Relaxed point defects in Ga2Ge2O7 (C2/c)

Each is one defect in a periodic cell, named by the atoms that it adds and removes. Nearby atoms may have rearranged, and its site needn't be the most stable one. Unless it was free, the lattice is the bulk crystal's, which may come from another functional.

Ga in place of one O atom (Ga17Ge16O55, charge +5), loosely relaxed in r2SCAN:
88
Lattice="3.5218 0 -9.2049 7.22 -7.9933 -0.0727 -7.22 -7.9933 0.0727" pbc="T T T"
Ga 5.633 -11.411 -9.195
Ga 2.193 -7.412 -9.021
Ga 5.946 -3.373 -9.034
O 4.505 -12.67 -8.47
O 1.049 -8.656 -8.362
O 4.031 -7.119 -8.402
O 8.339 -8.622 -8.313
O 0.141 -3.43 -8.266
O 0.407 -11.432 -8.076
O 5.188 -9.79 -8.071
O -1.956 -9.698 -8.011
O 1.633 -5.821 -7.995
O 4.689 -4.147 -7.909
O 1.755 -13.82 -7.781
Ga 9.532 -7.551 -7.374
Ge 4.672 -5.829 -7.369
Ge 1.127 -9.989 -7.266
Ge 0.931 -2.198 -7.322
O 6.335 -6.38 -7.128
O 2.526 -2.853 -7.073
Ge 4.979 -13.157 -6.881
O 2.72 -10.625 -6.845
O -0.928 -6.308 -6.761
Ge 4.151 -2.27 -6.831
Ge 4.316 -9.997 -6.529
Ge 0.573 -13.691 -6.38
Ge 0.781 -5.961 -6.441
O -3.571 -8.436 -6.298
O 5.184 -11.55 -5.905
O 7.315 -9.825 -5.884
O 0.118 -9.765 -5.811
O 3.79 -5.82 -5.837
O 3.781 -13.786 -5.712
O 8.591 -7.211 -5.703
O 1.494 -7.37 -5.63
O 0.91 -4.533 -5.458
O 4.488 -8.662 -5.446
O 0.728 -12.435 -5.254
O -2.396 -10.994 -5.298
Ga 3.238 -7.45 -4.847
Ga -0.558 -11.249 -4.718
Ga -3.993 -7.464 -4.67
Ga -0.358 -3.492 -4.723
Ga 7.616 -8.564 -4.503
Ga 0.464 -8.537 -4.407
Ga 3.981 -4.569 -4.437
Ga 4.016 -12.695 -4.159
O 3.117 -11.187 -3.921
O -0.846 -7.385 -3.855
O -4.991 -8.778 -3.715
O 6.465 -7.425 -3.709
O -1.506 -12.585 -3.605
O 2.219 -8.564 -3.596
O -1.4 -4.662 -3.545
O 2.702 -3.675 -3.516
O 3.523 -6.224 -3.404
O -0.169 -2.185 -3.384
O -0.099 -10.104 -3.323
O -3.864 -6.268 -3.234
Ge 2.931 -9.944 -2.762
Ge 2.954 -2.119 -2.812
Ge -0.742 -13.932 -2.733
Ge -0.727 -6.115 -2.682
O -2.683 -9.454 -2.384
O 0.839 -13.31 -2.318
O 4.573 -9.417 -2.083
O 0.86 -5.719 -2.023
Ge 2.574 -5.97 -1.942
Ge 2.369 -13.991 -1.824
Ge -1.082 -9.997 -1.839
Ge -0.958 -2.168 -1.81
O 1.964 -10.091 -1.297
O -1.776 -6.25 -1.255
O 5.516 -6.248 -1.291
O 1.986 -2.228 -1.31
O 3.203 -12.566 -1.176
O 6.787 -8.706 -0.954
O -0.322 -8.597 -1.014
O -0.997 -11.437 -0.875
Ga 4.76 -7.923 -0.909
O 2.884 -7.473 -0.941
O 3.277 -4.738 -0.871
O -0.981 -3.574 -0.838
O -4.812 -7.283 -0.607
Ga -5.84 -8.69 -0.327
Ga 1.414 -8.495 -0.233
Ga -2.319 -4.66 -0.218
Ga -2.106 -12.642 -0.098

Ga in place of one O atom (Ga17Ge16O55, charge -1), loosely relaxed in r2SCAN:
88
Lattice="3.5218 0 -9.2049 7.22 -7.9933 -0.0727 -7.22 -7.9933 0.0727" pbc="T T T"
Ga 5.767 -11.32 -9.083
Ga 9.347 -7.512 -9.068
Ga 2.156 -7.415 -9.018
Ga 5.842 -3.413 -9.01
Ga 3.609 -12.155 -8.799
O 8.213 -8.846 -8.58
O 0.97 -8.649 -8.399
O 4.616 -4.615 -8.394
O 3.855 -7.346 -8.157
O 0.32 -11.429 -8.079
O 8.408 -6.125 -8.101
O 0.261 -3.461 -8.129
O -3.418 -7.55 -7.995
O 1.483 -5.87 -8.002
O -1.989 -9.848 -7.885
O 5.425 -9.56 -7.912
Ge 1.147 -10.029 -7.379
Ge -2.567 -6.014 -7.31
Ge 4.613 -5.964 -7.319
Ge 1.056 -2.09 -7.31
O 2.869 -10.515 -7.223
O 2.671 -2.65 -6.866
O -1.021 -6.824 -6.702
O 6.101 -6.621 -6.665
Ge 4.391 -9.866 -6.509
Ge 0.542 -6.065 -6.493
Ge 7.776 -6.129 -6.47
Ge 4.264 -2.01 -6.47
O 7.352 -9.896 -5.866
O 3.713 -13.894 -5.776
O 0.353 -9.906 -5.8
O 3.635 -5.732 -5.842
O 4.988 -11.337 -5.677
O 8.619 -7.511 -5.724
O 1.424 -7.387 -5.664
O 5.096 -3.381 -5.656
O 0.813 -12.702 -5.423
O 4.279 -8.594 -5.363
O 0.676 -4.683 -5.449
O -2.911 -8.709 -5.257
Ga -0.374 -11.46 -4.793
Ga 3.111 -7.32 -4.808
Ga -0.506 -3.481 -4.783
Ga -4.102 -7.437 -4.716
Ga 3.936 -12.578 -4.462
Ga 7.647 -8.666 -4.451
Ga 0.458 -8.563 -4.458
Ga 4.078 -4.535 -4.423
O 2.785 -11.308 -3.82
O 6.515 -7.389 -3.849
O -0.747 -7.433 -3.676
O 2.919 -3.326 -3.717
O -1.394 -12.677 -3.606
O 2.151 -8.52 -3.568
O -1.531 -4.661 -3.587
O -0.181 -10.116 -3.454
O -5.119 -8.595 -3.449
O 3.438 -6.102 -3.401
O -0.148 -2.257 -3.367
O -3.946 -6.14 -3.32
Ge 2.958 -9.912 -2.798
Ge 6.478 -6.063 -2.75
Ge -0.703 -5.992 -2.724
Ge -4.263 -9.92 -2.628
O 4.596 -9.383 -2.468
O 0.894 -5.352 -2.354
O -2.739 -9.078 -2.338
O 0.782 -13.443 -1.998
Ge -1.161 -9.787 -2.003
Ge 2.505 -5.911 -1.892
Ge -1.08 -2.026 -1.858
Ge 2.462 -13.991 -1.83
O 5.452 -6.313 -1.325
O 2.123 -9.986 -1.245
O -1.633 -6.16 -1.214
O 2.053 -2.129 -1.178
O 3.274 -12.575 -1.122
O -1.313 -11.235 -1.095
O 6.92 -8.635 -1.133
O 3.291 -4.562 -1.051
O -0.303 -8.564 -1.022
O 2.572 -7.233 -0.789
O -1.036 -3.412 -0.826
O -4.65 -7.33 -0.655
Ga 1.429 -8.493 -0.193
Ga -2.265 -4.59 -0.182
Ga -2.198 -12.675 -0.102
Ga -5.847 -8.572 -0.054

Ga in place of one O atom (Ga17Ge16O55, charge +2, atomic moments summing to 0.8 μB), loosely relaxed in r2SCAN:
88
Lattice="3.5218 0 -9.2049 7.22 -7.9933 -0.0727 -7.22 -7.9933 0.0727" pbc="T T T"
Ga 6.074 -11.14 -9.117
Ga 9.314 -7.497 -9.088
Ga 2.127 -7.458 -8.98
Ga 5.682 -3.398 -9.042
O 8.114 -8.69 -8.465
O 4.505 -4.617 -8.411
O 0.899 -8.598 -8.283
O 0.231 -11.393 -8.167
O 3.871 -7.381 -8.179
O -3.414 -7.466 -8.075
O 0.407 -3.392 -8.11
O 1.528 -13.861 -7.969
O 5.268 -9.741 -8.001
O 1.571 -5.857 -7.966
O -2.012 -9.812 -7.911
Ge 4.464 -13.953 -7.408
Ge 4.638 -5.986 -7.366
Ge 1.055 -10.032 -7.339
O 2.726 -10.631 -7.178
Ge 1.107 -1.979 -7.242
O -1.078 -6.386 -7.007
O 6.236 -6.583 -6.936
O 2.705 -2.547 -6.835
Ge 4.25 -9.965 -6.538
Ge 7.855 -6.071 -6.493
Ge 0.554 -5.952 -6.507
Ge -2.902 -9.972 -6.374
O 7.303 -9.837 -5.873
O 3.709 -5.807 -5.858
O 3.643 -13.831 -5.828
O 0.239 -9.906 -5.761
O 8.654 -7.488 -5.752
O 4.971 -11.396 -5.742
O 1.28 -7.332 -5.63
O 5.082 -3.389 -5.646
O 0.784 -12.708 -5.35
O 4.197 -8.654 -5.425
O 0.701 -4.597 -5.449
O -2.795 -8.596 -5.331
Ga 3.04 -7.348 -4.872
Ga -0.409 -11.466 -4.762
Ga -0.526 -3.445 -4.789
Ga -4.076 -7.453 -4.728
Ga 3.929 -12.538 -4.476
Ga 7.676 -8.636 -4.458
Ga 4.041 -4.571 -4.457
Ga 0.361 -8.568 -4.416
O 2.766 -11.313 -3.8
O 6.575 -7.322 -3.846
O 2.819 -3.388 -3.825
O 2.085 -8.512 -3.593
O -0.894 -7.502 -3.644
O -1.559 -4.656 -3.6
O -1.445 -12.611 -3.504
O -5.042 -8.638 -3.487
O 3.437 -6.154 -3.433
O -3.951 -6.121 -3.354
O -0.179 -2.205 -3.389
O -0.168 -10.211 -3.337
Ge 2.951 -9.874 -2.854
Ge -0.778 -6.024 -2.752
Ge 6.468 -6.023 -2.745
Ge 2.866 -2.066 -2.722
O 4.558 -9.344 -2.411
O 0.831 -5.398 -2.443
O -2.76 -9.59 -2.054
Ge 2.42 -5.965 -1.983
Ge -1.101 -10.037 -1.851
Ge 6.128 -9.996 -1.95
O 0.8 -13.417 -1.849
Ge -4.662 -6.008 -1.753
O 2.088 -9.993 -1.29
O 5.509 -6.192 -1.252
O -1.642 -6.204 -1.199
O 1.876 -2.167 -1.243
O 6.86 -8.589 -1.127
O 3.148 -4.555 -1.138
O 3.329 -12.597 -1.034
O -0.374 -8.742 -0.903
O -1.045 -11.54 -0.795
O 2.553 -7.251 -0.836
O -0.993 -3.379 -0.842
O -4.627 -7.385 -0.726
Ga 1.394 -8.484 -0.201
Ga -2.473 -12.671 -0.149
Ga 0.486 -12.399 -0.132
Ga -5.865 -8.576 -0.111
Ga -2.122 -4.604 -0.147

Ga in place of one O atom (Ga17Ge16O55, charge +4, atomic moments summing to 0.7 μB), loosely relaxed in r2SCAN:
88
Lattice="3.5218 0 -9.2049 7.22 -7.9933 -0.0727 -7.22 -7.9933 0.0727" pbc="T T T"
Ga 5.688 -11.393 -9.177
Ga 2.188 -7.405 -9.033
Ga 5.885 -3.378 -9.025
O 4.536 -12.648 -8.482
O 4.008 -7.173 -8.377
O 1.036 -8.597 -8.312
O 8.477 -8.528 -8.284
O 0.211 -3.334 -8.295
O 0.371 -11.373 -8.127
O 5.194 -9.779 -8.068
O -2.006 -9.717 -7.968
O 1.633 -5.807 -7.998
O 4.671 -4.253 -7.977
O 1.719 -13.765 -7.802
Ga 2.746 -15.402 -7.555
Ge 4.689 -5.878 -7.357
Ge 1.107 -9.979 -7.281
Ge 1.013 -2.093 -7.337
O 6.319 -6.501 -7.08
O 2.574 -2.824 -7.062
Ge 4.965 -13.145 -6.887
O 2.708 -10.621 -6.874
O -0.928 -6.283 -6.779
Ge 4.153 -2.163 -6.699
Ge 4.303 -9.998 -6.541
Ge 0.594 -13.824 -6.386
Ge 0.782 -5.971 -6.446
O -3.492 -8.459 -6.098
O 5.19 -11.54 -5.93
O 7.337 -9.827 -5.911
O 0.126 -9.795 -5.802
O 3.79 -5.842 -5.826
O 3.763 -13.761 -5.72
O 8.636 -7.275 -5.723
O 1.483 -7.388 -5.636
O 4.455 -8.703 -5.41
O 0.928 -4.575 -5.42
O 0.708 -12.515 -5.293
O -2.347 -11.084 -5.319
Ga 3.225 -7.451 -4.845
Ga -0.348 -3.488 -4.775
Ga -0.527 -11.312 -4.722
Ga -4.093 -7.454 -4.637
Ga 7.602 -8.552 -4.533
Ga 0.448 -8.557 -4.408
Ga 3.978 -4.571 -4.421
Ga 4.003 -12.703 -4.151
O 3.102 -11.193 -3.915
O -0.848 -7.392 -3.857
O 6.422 -7.398 -3.794
O -1.508 -12.591 -3.571
O -5.066 -8.732 -3.606
O 2.198 -8.561 -3.583
O -1.402 -4.667 -3.573
O 2.706 -3.603 -3.554
O 3.487 -6.214 -3.407
O -0.214 -2.184 -3.446
O -0.121 -10.123 -3.33
O -3.874 -6.253 -3.221
Ge 2.921 -9.942 -2.764
Ge 2.91 -2.086 -2.755
Ge -0.757 -13.965 -2.732
Ge -0.728 -6.11 -2.696
O 0.826 -13.362 -2.279
O -2.71 -9.438 -2.346
O 4.55 -9.419 -2.076
O 0.862 -5.745 -2.034
Ge 2.574 -5.989 -1.918
Ge -0.97 -2.167 -1.865
Ge 2.373 -14.013 -1.792
Ge -1.106 -10.011 -1.848
O 1.953 -10.103 -1.299
O -1.763 -6.231 -1.257
O 5.472 -6.247 -1.31
O 1.931 -2.208 -1.265
O 3.213 -12.586 -1.144
O 6.778 -8.676 -1.085
O -0.34 -8.61 -1.023
O -1.011 -11.434 -0.865
Ga 4.768 -7.93 -0.868
O 2.875 -7.484 -0.914
O 3.259 -4.716 -0.896
O -0.966 -3.562 -0.877
O -4.758 -7.358 -0.644
Ga -5.918 -8.646 -0.24
Ga 1.392 -8.508 -0.235
Ga -2.291 -4.629 -0.208
Ga -2.139 -12.624 -0.09

Ga in place of one Ge atom (Ga17Ge15O56, charge -1), relaxed in r2SCAN:
88
Lattice="3.5218 0 -9.2049 7.22 -7.9933 -0.0727 -7.22 -7.9933 0.0727" pbc="T T T"
Ga 5.802 -11.426 -9.084
Ga 9.38 -7.417 -9.093
Ga 2.129 -7.418 -9.004
Ga 5.749 -3.416 -9.047
O 4.579 -12.581 -8.393
O 8.172 -8.592 -8.408
O 4.56 -4.61 -8.37
O 0.969 -8.618 -8.301
O 0.267 -11.372 -8.168
O 3.878 -7.37 -8.205
O -3.344 -7.37 -8.111
O 0.285 -3.369 -8.107
O 1.552 -13.823 -7.986
O 5.181 -9.831 -8.024
O 1.553 -5.826 -7.97
O -2.05 -9.826 -7.939
Ge 4.647 -6.004 -7.353
Ge 1.045 -10.02 -7.3
Ge -2.575 -5.978 -7.3
Ge 1.035 -1.978 -7.294
O 2.652 -10.615 -6.913
O 6.252 -6.588 -6.943
O 2.64 -2.56 -6.88
O -0.985 -6.555 -6.808
Ge 4.257 -10.018 -6.509
Ge 0.634 -5.981 -6.452
Ge 7.859 -5.992 -6.539
Ge 4.25 -1.975 -6.495
O 3.678 -13.787 -5.893
O 7.327 -9.803 -5.854
O 0.115 -9.832 -5.79
O 3.719 -5.833 -5.841
O 5.029 -11.379 -5.654
O 8.614 -7.358 -5.678
O 4.996 -3.361 -5.65
O 1.393 -7.362 -5.604
O 0.706 -12.574 -5.475
O 4.328 -8.606 -5.51
O -2.878 -8.584 -5.397
O 0.747 -4.599 -5.417
Ga -0.496 -11.422 -4.752
Ga 3.134 -7.43 -4.808
Ga -0.466 -3.414 -4.758
Ga -4.075 -7.386 -4.729
Ga 7.609 -8.548 -4.455
Ga 4.009 -12.6 -4.434
Ga 0.407 -8.577 -4.394
Ga 3.988 -4.573 -4.446
O 2.817 -11.349 -3.857
O 6.376 -7.383 -3.813
O 2.784 -3.392 -3.772
O -0.803 -7.403 -3.724
O -1.511 -12.616 -3.562
O 2.143 -8.631 -3.595
O -5.093 -8.615 -3.524
O -1.462 -4.607 -3.549
O -0.197 -10.166 -3.364
O -3.709 -6.18 -3.372
O 3.395 -6.168 -3.416
O -0.189 -2.162 -3.357
Ge -0.697 -13.98 -2.711
Ge -4.349 -9.992 -2.675
Ge 2.892 -10.028 -2.75
Ge -0.743 -6.006 -2.711
O 0.876 -13.378 -2.353
O -2.736 -9.428 -2.272
O 4.492 -9.442 -2.313
O 0.87 -5.425 -2.305
Ge -1.133 -10.005 -1.856
Ge 2.473 -6.007 -1.9
Ga -4.698 -6.013 -1.817
Ge -1.109 -2.012 -1.837
O 1.928 -10.152 -1.257
O 5.545 -6.172 -1.287
O -1.643 -6.161 -1.187
O 1.935 -2.183 -1.246
O 3.302 -12.509 -1.091
O 6.864 -8.616 -1.081
O 3.228 -4.627 -1.054
O -0.385 -8.624 -1.008
O 2.56 -7.386 -0.861
O -1.055 -11.383 -0.819
O -1.001 -3.384 -0.789
O -4.592 -7.392 -0.692
Ga -2.259 -12.582 -0.182
Ga 1.352 -8.579 -0.21
Ga -2.253 -4.559 -0.172
Ga -5.82 -8.544 -0.128

Ge in place of one O atom (Ga16Ge17O55, charge +2), loosely relaxed in r2SCAN:
88
Lattice="3.5218 0 -9.2049 7.22 -7.9933 -0.0727 -7.22 -7.9933 0.0727" pbc="T T T"
Ga 6.08 -11.12 -9.145
Ga 9.301 -7.535 -9.087
Ga 2.146 -7.463 -8.961
Ga 5.708 -3.396 -9.026
O 8.1 -8.724 -8.48
O 4.536 -4.617 -8.395
O 0.263 -11.399 -8.163
O 0.915 -8.591 -8.24
O 3.883 -7.373 -8.165
O 0.406 -3.405 -8.108
O 5.339 -9.68 -7.965
O -3.44 -7.529 -8.045
O 1.587 -5.857 -7.954
O 1.498 -13.915 -7.947
O -1.989 -9.821 -7.896
Ge 4.341 -13.955 -7.444
Ge 1.093 -10.046 -7.327
O -1.116 -6.147 -7.253
Ge 4.644 -5.983 -7.346
O 2.779 -10.63 -7.239
Ge 1.103 -1.998 -7.241
O 6.219 -6.596 -6.852
O 2.709 -2.537 -6.809
Ge 4.277 -9.926 -6.548
Ge 7.854 -6.11 -6.453
Ge 0.49 -5.928 -6.549
Ge -2.889 -9.979 -6.363
O 7.312 -9.838 -5.862
O 3.691 -5.784 -5.854
O 3.676 -13.842 -5.8
O 4.956 -11.36 -5.718
O 0.292 -9.929 -5.738
O 8.694 -7.519 -5.747
O 1.193 -7.308 -5.638
O 5.106 -3.391 -5.624
O 0.821 -12.71 -5.361
O 4.109 -8.64 -5.418
O 0.661 -4.613 -5.444
O -2.738 -8.585 -5.343
Ga 2.97 -7.305 -4.892
Ga -0.54 -3.44 -4.789
Ga -0.376 -11.483 -4.749
Ga -4.037 -7.466 -4.71
Ga 3.91 -12.515 -4.464
Ga 7.738 -8.667 -4.441
Ga 0.335 -8.565 -4.408
Ga 4.072 -4.579 -4.436
O 2.747 -11.285 -3.787
O 6.72 -7.283 -3.823
O 2.846 -3.403 -3.809
O 2.057 -8.47 -3.589
O -0.918 -7.509 -3.612
O -1.577 -4.649 -3.585
O -1.407 -12.624 -3.476
O -4.972 -8.674 -3.488
O 3.441 -6.154 -3.431
O -4.005 -6.1 -3.36
O -0.138 -2.223 -3.38
O -0.156 -10.222 -3.321
Ge 2.979 -9.82 -2.883
Ge -0.775 -6.012 -2.748
Ge 2.892 -2.099 -2.687
Ge -0.734 -14.027 -2.621
O 4.612 -9.315 -2.504
O 0.84 -5.385 -2.466
Ge 2.428 -5.938 -1.984
O -2.739 -9.688 -1.949
Ge -1.079 -2.006 -1.886
Ge -1.058 -10.059 -1.82
O 0.804 -13.42 -1.721
Ge -4.628 -6.011 -1.723
O 2.189 -9.903 -1.287
O -1.61 -6.214 -1.182
O 5.479 -6.226 -1.246
O 1.869 -2.181 -1.232
O 3.377 -12.596 -1.06
O 6.868 -8.589 -1.136
O 3.174 -4.53 -1.145
O -0.34 -8.778 -0.856
O -0.999 -11.604 -0.755
O -4.612 -7.447 -0.781
O 2.559 -7.172 -0.784
O -0.993 -3.37 -0.835
Ga 1.446 -8.459 -0.174
Ga -2.475 -12.718 -0.116
Ge 0.572 -12.331 -0.057
Ga -5.866 -8.588 -0.098
Ga -2.113 -4.608 -0.139

Ge in place of one O atom (Ga16Ge17O55, charge +4), loosely relaxed in r2SCAN:
88
Lattice="3.5218 0 -9.2049 7.22 -7.9933 -0.0727 -7.22 -7.9933 0.0727" pbc="T T T"
Ga 5.726 -11.404 -9.125
Ga 2.173 -7.445 -9.002
Ga 5.805 -3.425 -9.012
O 4.533 -12.632 -8.444
O 0.987 -8.639 -8.337
O 8.346 -8.476 -8.316
O 3.97 -7.315 -8.278
O 4.548 -4.494 -8.278
O 0.28 -3.315 -8.268
O 0.3 -11.41 -8.104
O -2.06 -9.768 -7.966
O 5.213 -9.814 -8.035
O 1.629 -5.836 -7.974
O 1.592 -13.774 -7.836
Ge 2.632 -15.341 -7.63
Ge 4.659 -5.945 -7.364
Ge 1.077 -10.011 -7.292
Ge 1.024 -2.047 -7.314
O 6.282 -6.549 -6.987
Ge 4.953 -13.18 -6.856
O 2.687 -10.639 -6.91
O 2.642 -2.53 -6.912
O -0.94 -6.31 -6.76
Ge 4.277 -10.019 -6.532
Ge 4.274 -2.003 -6.512
Ge 0.766 -5.974 -6.43
Ge 0.561 -13.868 -6.338
O 5.144 -11.554 -5.872
O 7.309 -9.807 -5.901
O 8.775 -7.344 -5.86
O 0.13 -9.835 -5.79
O 3.748 -5.874 -5.84
O 3.737 -13.75 -5.699
O 1.444 -7.403 -5.628
O 4.994 -3.347 -5.616
O -2.886 -8.518 -5.534
O 0.898 -4.546 -5.453
O 4.403 -8.742 -5.373
O 0.752 -12.594 -5.221
Ga 3.184 -7.464 -4.848
Ga -0.376 -3.483 -4.764
Ga -0.5 -11.363 -4.714
Ga -3.992 -7.467 -4.586
Ga 7.641 -8.584 -4.508
Ga 4.001 -4.592 -4.461
Ga 0.398 -8.565 -4.411
Ga 3.993 -12.67 -4.158
O 3.002 -11.224 -3.875
O 6.53 -7.305 -3.885
O -0.84 -7.375 -3.812
O 2.748 -3.523 -3.693
O -5.08 -8.685 -3.555
O 2.15 -8.558 -3.566
O -1.515 -12.583 -3.525
O -1.421 -4.648 -3.542
O 3.47 -6.217 -3.417
O -0.219 -2.183 -3.426
O -0.16 -10.135 -3.335
O -3.872 -6.228 -3.188
Ge 2.883 -9.936 -2.757
Ge 2.899 -2.084 -2.758
Ge -0.726 -13.948 -2.715
Ge -0.733 -6.088 -2.67
O -2.738 -9.44 -2.284
O 0.83 -13.332 -2.205
O 4.532 -9.402 -2.116
O 0.858 -5.617 -2.08
Ge 2.544 -5.977 -1.935
Ge -0.994 -2.166 -1.855
Ge 2.377 -14.016 -1.76
Ge -1.125 -10.019 -1.84
O 1.967 -10.12 -1.262
O 5.481 -6.269 -1.307
O 1.897 -2.25 -1.282
O -1.746 -6.242 -1.22
O 3.226 -12.609 -1.07
O 6.744 -8.678 -1.067
O -0.345 -8.623 -1.025
O 3.261 -4.676 -0.978
Ga 4.715 -7.928 -0.919
O 2.826 -7.469 -0.922
O -0.983 -3.542 -0.855
O -1.023 -11.432 -0.839
O -4.827 -7.354 -0.596
Ga -5.93 -8.705 -0.245
Ga 1.374 -8.551 -0.216
Ga -2.262 -4.648 -0.179
Ga -2.206 -12.601 -0.128

Ge in place of one O atom (Ga16Ge17O55, charge +6), loosely relaxed in r2SCAN:
88
Lattice="3.5218 0 -9.2049 7.22 -7.9933 -0.0727 -7.22 -7.9933 0.0727" pbc="T T T"
Ga 5.632 -11.431 -9.163
Ga 5.991 -3.403 -9.135
Ga 2.131 -7.457 -9.001
O 4.503 -12.686 -8.435
O 1.012 -8.735 -8.369
O 3.982 -7.184 -8.389
O 8.326 -8.624 -8.252
O 0.182 -3.421 -8.288
O 0.392 -11.532 -8.048
O -1.932 -9.839 -8.001
O 5.195 -9.808 -8.049
O 1.587 -5.849 -7.991
O 4.61 -4.282 -8.04
O 1.743 -13.886 -7.776
Ge 1.127 -10.056 -7.26
Ge 9.45 -7.583 -7.321
Ge 4.632 -5.95 -7.333
O 6.332 -6.354 -7.178
Ge 0.883 -2.267 -7.223
Ge 4.241 -2.779 -7.011
O 2.729 -10.683 -6.879
Ge 4.922 -13.132 -6.814
O 2.565 -2.462 -6.818
O -0.987 -6.285 -6.643
Ge 4.301 -10.007 -6.509
O -3.463 -8.035 -6.482
Ge 0.538 -13.664 -6.376
Ge 0.724 -5.914 -6.438
O 5.208 -11.51 -5.896
O 0.146 -9.805 -5.796
O 7.254 -9.779 -5.845
O 8.545 -7.221 -5.752
O 3.749 -5.808 -5.823
O 3.714 -13.634 -5.604
O 1.417 -7.295 -5.565
O 0.877 -4.364 -5.631
O 4.418 -8.603 -5.508
O 4.902 -3.191 -5.448
O 0.767 -12.47 -5.202
Ga 3.17 -7.448 -4.835
Ga -0.523 -11.28 -4.676
Ga -3.852 -7.395 -4.691
Ga -0.39 -3.47 -4.68
Ga 7.653 -8.56 -4.47
Ga 0.406 -8.532 -4.417
Ga 4.021 -4.613 -4.355
Ga 3.981 -12.656 -4.024
O 3.158 -11.096 -3.935
O -0.964 -7.433 -3.852
O -4.928 -8.735 -3.801
O 6.48 -7.404 -3.741
O 2.164 -8.53 -3.556
O 2.702 -3.636 -3.588
O -1.476 -12.589 -3.525
O -1.4 -4.664 -3.51
O 3.535 -6.251 -3.384
O -0.106 -10.105 -3.311
O -0.137 -2.177 -3.33
O -3.839 -6.285 -3.169
Ge 2.95 -2.091 -2.861
Ge -0.713 -13.962 -2.698
Ge 2.914 -9.902 -2.735
Ge -0.762 -6.16 -2.687
O -2.683 -9.465 -2.396
O 0.859 -13.362 -2.244
O 0.855 -5.729 -2.131
O 4.577 -9.412 -2.048
Ge 2.545 -6.038 -1.94
Ge 2.389 -14.046 -1.756
Ge -1.098 -10.013 -1.834
Ge -0.941 -2.16 -1.763
O 1.949 -10.118 -1.281
O 5.518 -6.279 -1.267
O 2.001 -2.199 -1.335
O 3.207 -12.582 -1.166
O -1.768 -6.264 -1.232
O -0.352 -8.611 -1.009
O 6.801 -8.705 -0.89
Ga 4.739 -7.933 -0.883
O 2.853 -7.508 -0.91
O 3.278 -4.779 -0.914
O -0.997 -11.441 -0.85
O -0.966 -3.538 -0.742
O -4.775 -7.311 -0.509
Ga -5.831 -8.703 -0.229
Ga 1.375 -8.552 -0.224
Ga -2.312 -4.677 -0.236
Ga -2.09 -12.675 -0.118

Ge in place of one O atom (Ga16Ge17O55, charge -2), loosely relaxed in r2SCAN:
88
Lattice="3.5218 0 -9.2049 7.22 -7.9933 -0.0727 -7.22 -7.9933 0.0727" pbc="T T T"
Ga 9.354 -7.471 -9.243
Ga 5.888 -11.36 -9.061
Ga 2.138 -7.437 -8.964
Ga 5.81 -3.414 -9.015
O 4.962 -12.909 -8.899
O 8.216 -8.803 -8.669
O 8.413 -6.057 -8.353
O 4.618 -4.635 -8.379
O 0.898 -8.613 -8.325
O -3.367 -7.427 -8.21
O 3.872 -7.364 -8.15
O 0.314 -11.435 -8.107
O 0.336 -3.403 -8.088
O 5.206 -9.833 -7.977
O 1.509 -5.857 -7.954
O -2.008 -9.823 -7.912
Ge 4.577 -13.941 -7.507
Ge 1.06 -10.017 -7.326
Ge 4.715 -6.007 -7.315
Ge 1.062 -1.941 -7.293
O 2.716 -10.431 -6.951
O 6.269 -6.694 -6.978
O 2.663 -2.558 -6.892
O -1.077 -6.606 -6.811
Ge 7.941 -6.093 -6.546
Ge 0.541 -6.048 -6.467
Ge -2.958 -9.956 -6.401
Ge 4.325 -9.941 -6.422
Ge 2.93 -13.216 -6.088
O 7.312 -9.925 -5.882
O 8.509 -7.716 -5.92
O 0.203 -9.925 -5.75
O 3.728 -5.787 -5.834
O 1.365 -7.428 -5.656
O 5 -3.374 -5.655
O 5.069 -11.283 -5.577
O 4.333 -8.528 -5.431
O 0.721 -4.725 -5.362
O -2.853 -8.663 -5.269
O 0.147 -13.075 -5.048
Ga -4.1 -7.359 -4.785
Ga 3.092 -7.354 -4.827
Ga -0.451 -3.475 -4.756
Ga -0.526 -11.423 -4.716
Ga 7.6 -8.608 -4.514
Ga 0.413 -8.597 -4.376
Ga 3.974 -4.521 -4.421
Ga 3.943 -12.527 -4.153
O 6.414 -7.425 -3.805
O 2.747 -3.326 -3.806
O 2.766 -11.202 -3.707
O -0.78 -7.397 -3.71
O -5.109 -8.559 -3.508
O 2.125 -8.503 -3.534
O -1.471 -4.592 -3.475
O -1.613 -12.453 -3.354
O 3.373 -6.118 -3.425
O -0.142 -2.209 -3.373
O -0.172 -10.156 -3.326
O -3.684 -6.216 -3.126
Ge -0.616 -13.905 -2.911
Ge -4.338 -9.939 -2.692
Ge 2.922 -9.852 -2.672
Ge -0.741 -6.009 -2.684
O 0.975 -13.339 -2.409
O -2.71 -9.439 -2.254
O 4.566 -9.353 -2.336
O 0.862 -5.38 -2.315
Ge 2.457 -5.968 -1.905
Ge -1.072 -2.027 -1.865
Ge 2.515 -13.907 -1.756
Ge -1.117 -10.024 -1.817
O 5.717 -6.157 -1.418
O 3.435 -12.447 -1.193
O 1.989 -10.067 -1.178
O 6.935 -8.637 -1.177
O 2.018 -2.148 -1.21
O -1.574 -6.161 -1.126
O 3.242 -4.571 -1.118
O -0.374 -8.635 -0.965
O 2.537 -7.362 -0.889
O -0.946 -3.385 -0.799
O -1.04 -11.335 -0.686
O -4.591 -7.364 -0.734
Ga -2.231 -12.665 -0.303
Ga -5.821 -8.56 -0.128
Ga 1.361 -8.539 -0.137
Ga -2.173 -4.546 -0.125
